Relaxed structures: I41/amd Zr9S2(001) on P63/mmc Ru(0001)

1 cell of Zr9S2(001) on 15 of Ru(0001), with [010] along [7-5-20]; the film is strained by +1.4% and −2.5% in the plane and +0.6% along its normal. The learned potential PET-MAD placed the film on the substrate, for up to three pairs of terminations. DFT then relaxed up to 6 Å on each side of the interface, with the rest of the substrate held and the rest of the film rigid, and the same atoms of each slab alone.

The interface (90 Ru, 12 S and 54 Zr atoms), relaxed in r2SCAN+rVV10:
156
Lattice="-2.6992 9.3502 0 -9.4471 -2.3375 0 0 0 38.4" pbc="T T F"
Ru -9.446 -0.78 6.545
Ru -6.747 -0.78 6.545
Ru -4.048 -0.78 6.545
Ru -8.097 1.557 6.545
Ru -5.397 1.557 6.545
Ru -2.698 1.557 6.545
Ru -9.446 3.895 6.545
Ru -6.747 3.895 6.545
Ru -4.048 3.895 6.545
Ru -1.349 3.895 6.545
Ru -10.796 6.232 6.545
Ru -8.097 6.232 6.545
Ru -5.397 6.232 6.545
Ru -2.698 6.232 6.545
Ru -4.048 8.57 6.545
Ru -8.097 -1.558 8.598
Ru -9.447 0.78 8.598
Ru -6.748 0.78 8.598
Ru -4.049 0.779 8.598
Ru -1.349 0.78 8.598
Ru -10.796 3.117 8.598
Ru -8.097 3.117 8.598
Ru -5.398 3.117 8.598
Ru -2.699 3.117 8.598
Ru -9.447 5.455 8.598
Ru -6.748 5.455 8.598
Ru -4.049 5.455 8.598
Ru -8.097 7.792 8.598
Ru -5.398 7.792 8.598
Ru -2.699 7.792 8.598
Ru -9.448 -0.78 10.749
Ru -6.749 -0.78 10.749
Ru -4.049 -0.78 10.749
Ru -8.098 1.557 10.749
Ru -5.399 1.557 10.749
Ru -2.7 1.557 10.749
Ru -9.448 3.895 10.749
Ru -6.749 3.895 10.749
Ru -4.049 3.895 10.749
Ru -1.35 3.895 10.749
Ru -10.797 6.232 10.749
Ru -8.098 6.232 10.749
Ru -5.399 6.232 10.749
Ru -2.7 6.232 10.749
Ru -4.049 8.57 10.749
Ru -8.084 -1.557 12.921
Ru -9.439 0.76 12.902
Ru -6.728 0.76 12.902
Ru -4.037 0.771 12.914
Ru -1.336 0.783 12.906
Ru -10.81 3.105 12.87
Ru -8.088 3.087 12.859
Ru -5.381 3.101 12.883
Ru -2.69 3.112 12.888
Ru -4.061 5.441 12.865
Ru -9.449 5.484 12.874
Ru -6.762 5.456 12.882
Ru -8.093 7.794 12.911
Ru -5.401 7.796 12.898
Ru -2.69 7.817 12.889
Ru -6.733 3.879 14.943
Ru -9.451 3.954 14.866
Ru -2.767 6.263 14.933
Ru -8.081 1.485 14.989
Ru -5.383 1.545 15.037
Ru -2.674 1.578 15.017
Ru -4.036 3.909 14.985
Ru -1.319 3.881 15
Ru -10.749 6.228 15.027
Ru -8.157 6.24 15.034
Ru -5.407 6.227 14.972
Ru -4.051 8.576 15.006
Ru -9.412 -0.793 15.053
Ru -6.727 -0.804 15.097
Ru -4.052 -0.803 15.058
Ru -8.257 3.131 16.892
Ru -10.852 3.365 16.906
Ru -6.803 5.397 17.009
Ru -3.912 0.757 17.115
Ru -1.326 0.769 17.139
Ru -5.313 3.096 17.097
Ru -2.672 3.187 17.092
Ru -4.127 5.424 17.133
Ru -5.345 7.742 17.123
Ru -6.764 0.784 17.207
Ru -2.658 7.913 17.16
Ru -9.341 0.671 17.25
Ru -8.033 7.781 17.313
Ru -7.998 -1.552 17.378
Ru -9.46 5.42 18.057
Zr -10.389 2.374 18.968
Zr -7.233 3.319 18.986
Zr -5.171 1.158 19.419
Zr -3.182 6.706 19.397
Zr -1.891 1.962 19.463
Zr -6.387 6.066 19.451
Zr -2.815 -0.654 19.581
Zr -4.132 3.956 19.612
Zr -8.242 0.571 19.969
Zr -11.667 7.045 19.984
Zr -8.873 7.747 20.059
Zr -9.433 4.781 20.576
Zr -6.543 3.349 21.669
Zr -1.783 4.546 21.675
S -6.053 0.721 21.805
S -0.756 2.058 21.795
S -7.441 5.957 21.844
S -2.349 7.217 21.832
Zr -3.604 2.009 22.153
Zr -4.726 5.969 22.16
Zr -1.188 -0.28 22.849
Zr -4.442 -1.052 22.863
Zr -7.963 -0.393 23.205
Zr -9.838 6.125 23.269
Zr -8.883 2.824 24.06
Zr -6.021 1.742 24.26
Zr -1.298 2.912 24.252
Zr -7.022 5.073 24.252
Zr -2.299 6.241 24.261
Zr -4.159 3.993 24.453
Zr -3.21 0.693 25.247
Zr -5.113 7.293 25.247
Zr -9.161 -2.239 25.593
Zr -8.609 7.886 25.595
Zr -8.278 0.769 26.325
Zr -9.491 4.879 26.326
S -5.591 0.924 26.67
S -1.273 1.976 26.669
S -7.05 6.01 26.669
S -2.731 7.06 26.67
Zr -6.808 3.342 27.013
Zr -1.514 4.643 27.012
Zr -4.646 5.597 27.75
Zr -3.677 2.39 27.75
Zr -4.18 -1.013 28.134
Zr -1.449 -0.353 28.138
Zr -7.534 -1.85 29.144
Zr -10.004 0.091 29.137
Zr -6.451 0.958 29.117
Zr -11.317 4.695 29.116
Zr -7.768 5.56 29.133
Zr -8.883 2.824 29.189
Zr -5.505 3.634 30.006
Zr -2.818 4.352 30.01
Zr -3.317 1.117 30.422
Zr -5.008 6.866 30.427
Zr -5.178 -1.245 31.042
Zr -3.148 9.237 31.042
Zr -8.07 -0.003 31.647
Zr -9.707 5.666 31.644
S -5.717 1.254 31.683
S -1.258 2.264 31.729
S -7.075 5.724 31.722
S -2.607 6.731 31.68
Zr -10.21 2.483 31.902
Zr -7.552 3.167 31.9

The strained slab of I41/amd Zr9S2(001) alone (12 S and 54 Zr atoms), relaxed in r2SCAN+rVV10:
66
Lattice="-2.6992 9.3502 0 -9.4471 -2.3375 0 0 0 26.88" pbc="T T F"
Zr -10.575 2.371 6.801
Zr -7.147 3.217 6.801
Zr -4.137 3.963 7.492
Zr -5.197 1.175 7.606
Zr -1.757 2.019 7.603
Zr -6.519 5.905 7.603
Zr -3.077 6.752 7.606
Zr -5.489 8.637 8.411
Zr -8.418 1.201 8.743
Zr -9.304 4.388 8.743
Zr -11.541 7.148 8.72
Zr -8.88 7.791 8.719
Zr -6.263 3.428 9.685
Zr -2.011 4.498 9.685
S -5.97 0.785 10.024
S -0.863 2.069 10.015
S -7.412 5.857 10.015
S -2.304 7.141 10.025
Zr -3.535 1.877 10.335
Zr -4.74 6.049 10.334
Zr -7.152 8.24 11.105
Zr -3.822 9.037 11.105
Zr -7.913 -0.487 11.418
Zr -9.809 6.075 11.419
Zr -8.859 2.795 12.252
Zr -1.275 2.883 12.444
Zr -6.999 5.044 12.444
Zr -5.998 1.713 12.452
Zr -2.276 6.212 12.453
Zr -4.135 3.964 12.645
Zr -3.186 0.664 13.439
Zr -5.09 7.264 13.438
Zr -11.836 7.082 13.785
Zr -8.585 7.857 13.787
Zr -8.255 0.74 14.517
Zr -9.467 4.85 14.518
S -5.567 0.895 14.862
S -1.249 1.947 14.861
S -7.027 5.981 14.861
S -2.707 7.031 14.862
Zr -6.785 3.313 15.205
Zr -1.49 4.614 15.204
Zr -3.654 2.361 15.942
Zr -4.622 5.568 15.942
Zr -6.855 8.308 16.326
Zr -4.125 8.969 16.33
Zr -9.98 0.062 17.329
Zr -6.428 0.929 17.309
Zr -11.294 4.666 17.308
Zr -7.745 5.531 17.325
Zr -10.21 7.471 17.336
Zr -8.859 2.795 17.381
Zr -5.482 3.605 18.197
Zr -2.795 4.323 18.202
Zr -3.294 1.088 18.614
Zr -4.984 6.837 18.619
Zr -5.155 -1.274 19.234
Zr -3.125 9.208 19.233
Zr -8.047 -0.032 19.839
Zr -9.683 5.637 19.836
S -5.693 1.225 19.875
S -1.235 2.235 19.921
S -7.051 5.695 19.914
S -2.584 6.702 19.872
Zr -10.187 2.454 20.093
Zr -7.529 3.138 20.092

The interface (90 Ru, 12 S and 54 Zr atoms), relaxed in r2SCAN+rVV10:
156
Lattice="-2.6992 9.3502 0 -9.4471 -2.3375 0 0 0 40.32" pbc="T T F"
Ru -9.446 -0.78 7.281
Ru -6.747 -0.78 7.281
Ru -4.048 -0.78 7.281
Ru -8.097 1.557 7.281
Ru -5.397 1.557 7.281
Ru -2.698 1.557 7.281
Ru -9.446 3.895 7.281
Ru -6.747 3.895 7.281
Ru -4.048 3.895 7.281
Ru -1.349 3.895 7.281
Ru -10.796 6.232 7.281
Ru -8.097 6.232 7.281
Ru -5.397 6.232 7.281
Ru -2.698 6.232 7.281
Ru -4.048 8.57 7.281
Ru -8.097 -1.558 9.333
Ru -9.447 0.78 9.333
Ru -6.748 0.78 9.333
Ru -4.049 0.779 9.333
Ru -1.349 0.78 9.333
Ru -10.796 3.117 9.333
Ru -8.097 3.117 9.333
Ru -5.398 3.117 9.333
Ru -2.699 3.117 9.333
Ru -9.447 5.455 9.333
Ru -6.748 5.455 9.333
Ru -4.049 5.455 9.333
Ru -8.097 7.792 9.333
Ru -5.398 7.792 9.333
Ru -2.699 7.792 9.333
Ru -9.448 -0.78 11.485
Ru -6.749 -0.78 11.485
Ru -4.049 -0.78 11.485
Ru -8.098 1.557 11.485
Ru -5.399 1.557 11.485
Ru -2.7 1.557 11.485
Ru -9.448 3.895 11.485
Ru -6.749 3.895 11.485
Ru -4.049 3.895 11.485
Ru -1.35 3.895 11.485
Ru -10.797 6.232 11.485
Ru -8.098 6.232 11.485
Ru -5.399 6.232 11.485
Ru -2.7 6.232 11.485
Ru -4.049 8.57 11.485
Ru -8.09 -1.566 13.633
Ru -9.441 0.761 13.621
Ru -6.733 0.764 13.636
Ru -4.046 0.766 13.64
Ru -1.343 0.779 13.633
Ru -10.782 3.107 13.608
Ru -8.09 3.106 13.613
Ru -5.387 3.098 13.621
Ru -2.686 3.101 13.622
Ru -9.439 5.462 13.63
Ru -6.745 5.466 13.629
Ru -4.052 5.459 13.611
Ru -8.089 7.788 13.637
Ru -5.406 7.789 13.643
Ru -2.692 7.802 13.626
Ru -8.087 1.534 15.709
Ru -9.431 3.911 15.717
Ru -6.737 3.907 15.709
Ru -4.043 3.909 15.694
Ru -1.328 3.879 15.737
Ru -2.689 6.237 15.691
Ru -4.076 8.585 15.74
Ru -9.451 -0.803 15.793
Ru -6.751 -0.802 15.768
Ru -4.068 -0.773 15.846
Ru -5.396 1.525 15.757
Ru -2.702 1.518 15.76
Ru -10.78 6.242 15.754
Ru -8.083 6.247 15.785
Ru -5.409 6.249 15.755
Ru -8.013 3.091 17.729
Ru -2.718 7.87 17.744
Ru -10.754 3.094 17.77
Ru -5.418 3.144 17.778
Ru -2.729 3.095 17.756
Ru -3.997 5.447 17.75
Ru -8.093 -1.578 17.863
Ru -9.389 0.763 17.856
Ru -6.75 0.762 17.864
Ru -1.339 0.762 17.877
Ru -6.723 5.39 17.866
Ru -9.425 5.46 17.928
Ru -8.105 7.841 17.934
Ru -5.385 7.777 17.923
Ru -4.017 0.782 17.966
Zr -2.345 6.622 19.895
S -3.616 2.303 19.956
Zr -1.621 3.903 19.965
Zr -8.606 3.736 20.082
Zr -4.939 4.631 20.075
S -8.599 0.972 20.15
S -9.951 6.078 20.165
S -4.831 7.319 20.209
Zr -7.361 6.536 20.347
Zr -6.112 1.852 20.356
Zr -7.13 -0.918 21.028
Zr -3.479 -0.026 21.023
Zr -2.923 8.721 21.611
Zr -0.955 1.919 21.727
Zr -3.81 2.932 22.524
Zr -8.552 1.869 22.605
Zr -6.683 4.166 22.624
Zr -9.542 5.304 22.595
Zr -2.014 5.32 22.639
Zr -4.862 6.484 22.618
Zr -5.737 0.805 23.534
Zr -7.655 7.539 23.544
Zr -8.396 -1.284 23.902
Zr -2.267 0.255 23.897
Zr -1.357 3.275 24.664
Zr -2.57 7.385 24.665
S -8.116 1.093 25.009
S -3.798 2.145 25.008
S -9.576 6.178 25.008
S -5.256 7.229 25.009
Zr -9.334 3.51 25.352
Zr -4.039 4.811 25.351
Zr -6.209 2.557 26.085
Zr -7.164 5.763 26.082
Zr -6.728 -0.85 26.431
Zr -3.945 -0.179 26.429
Zr -0.611 0.655 27.228
Zr -9.047 1.069 27.419
Zr -2.976 2.578 27.423
Zr -10.395 5.743 27.424
Zr -4.325 7.254 27.418
Zr -1.963 5.332 27.614
Zr -8.11 3.815 28.474
Zr -5.262 4.505 28.477
Zr -5.82 1.115 28.766
Zr -7.554 7.205 28.761
Zr -7.954 -1.168 29.565
Zr -2.719 0.138 29.554
S -5.15 6.801 29.849
S -8.222 1.526 29.853
S -3.903 2.588 29.852
S -9.469 5.736 29.855
Zr -1.245 2.881 30.13
Zr -2.679 7.776 30.131
Zr -6.289 2.863 31.173
Zr -9.779 3.392 31.187
Zr -3.6 4.929 31.183
Zr -7.081 5.461 31.17
Zr -5.329 -0.522 31.475
Zr -8.141 0.598 32.239
Zr -0.609 0.655 32.164
Zr -3.479 1.732 32.25
Zr -5.239 7.729 32.239
Zr -9.897 6.583 32.254
Zr -1.481 3.605 33.081
Zr -2.454 7.053 33.08

The strained slab of I41/amd Zr9S2(001) alone (12 S and 54 Zr atoms), relaxed in r2SCAN+rVV10:
66
Lattice="-2.6992 9.3502 0 -9.4471 -2.3375 0 0 0 26.88" pbc="T T F"
Zr -1.568 3.976 6.688
Zr -2.313 6.632 6.688
S -8.455 1.009 7.032
S -3.517 2.285 7.01
S -9.812 5.985 7.008
S -4.874 7.26 7.032
Zr -8.491 3.673 7.058
Zr -4.838 4.596 7.058
Zr -6.006 1.782 7.635
Zr -7.323 6.488 7.635
Zr -7.122 -0.998 8.289
Zr -3.508 -0.083 8.289
Zr -0.98 1.998 8.663
Zr -2.903 8.609 8.663
Zr -1.941 5.303 9.429
Zr -8.527 1.79 9.587
Zr -3.773 2.967 9.574
Zr -6.665 4.135 9.564
Zr -9.557 5.302 9.573
Zr -4.802 6.478 9.588
Zr -5.713 0.815 10.582
Zr -7.616 7.453 10.581
Zr -8.416 -1.32 10.929
Zr -2.214 0.24 10.929
Zr -1.335 3.248 11.675
Zr -2.548 7.358 11.677
S -8.094 1.066 12.02
S -3.776 2.118 12.019
S -9.554 6.152 12.019
S -5.234 7.202 12.02
Zr -9.312 3.483 12.363
Zr -4.017 4.785 12.363
Zr -6.187 2.53 13.097
Zr -7.142 5.736 13.094
Zr -6.706 -0.877 13.442
Zr -3.924 -0.206 13.44
Zr -0.59 0.628 14.239
Zr -9.026 1.042 14.43
Zr -2.954 2.551 14.434
Zr -10.373 5.716 14.435
Zr -4.303 7.227 14.429
Zr -1.941 5.305 14.625
Zr -8.088 3.788 15.486
Zr -5.24 4.478 15.488
Zr -5.798 1.088 15.777
Zr -7.532 7.179 15.772
Zr -7.932 -1.195 16.576
Zr -2.697 0.111 16.565
S -8.2 1.499 16.864
S -3.881 2.561 16.863
S -9.447 5.709 16.866
S -5.129 6.774 16.861
Zr -1.223 2.855 17.142
Zr -2.657 7.749 17.143
Zr -6.267 2.836 18.184
Zr -9.757 3.365 18.198
Zr -3.578 4.902 18.194
Zr -7.059 5.434 18.181
Zr -5.307 -0.549 18.486
Zr -8.12 0.571 19.25
Zr -0.588 0.628 19.176
Zr -3.457 1.705 19.261
Zr -9.875 6.556 19.265
Zr -5.217 7.702 19.251
Zr -1.459 3.578 20.092
Zr -2.432 7.027 20.091
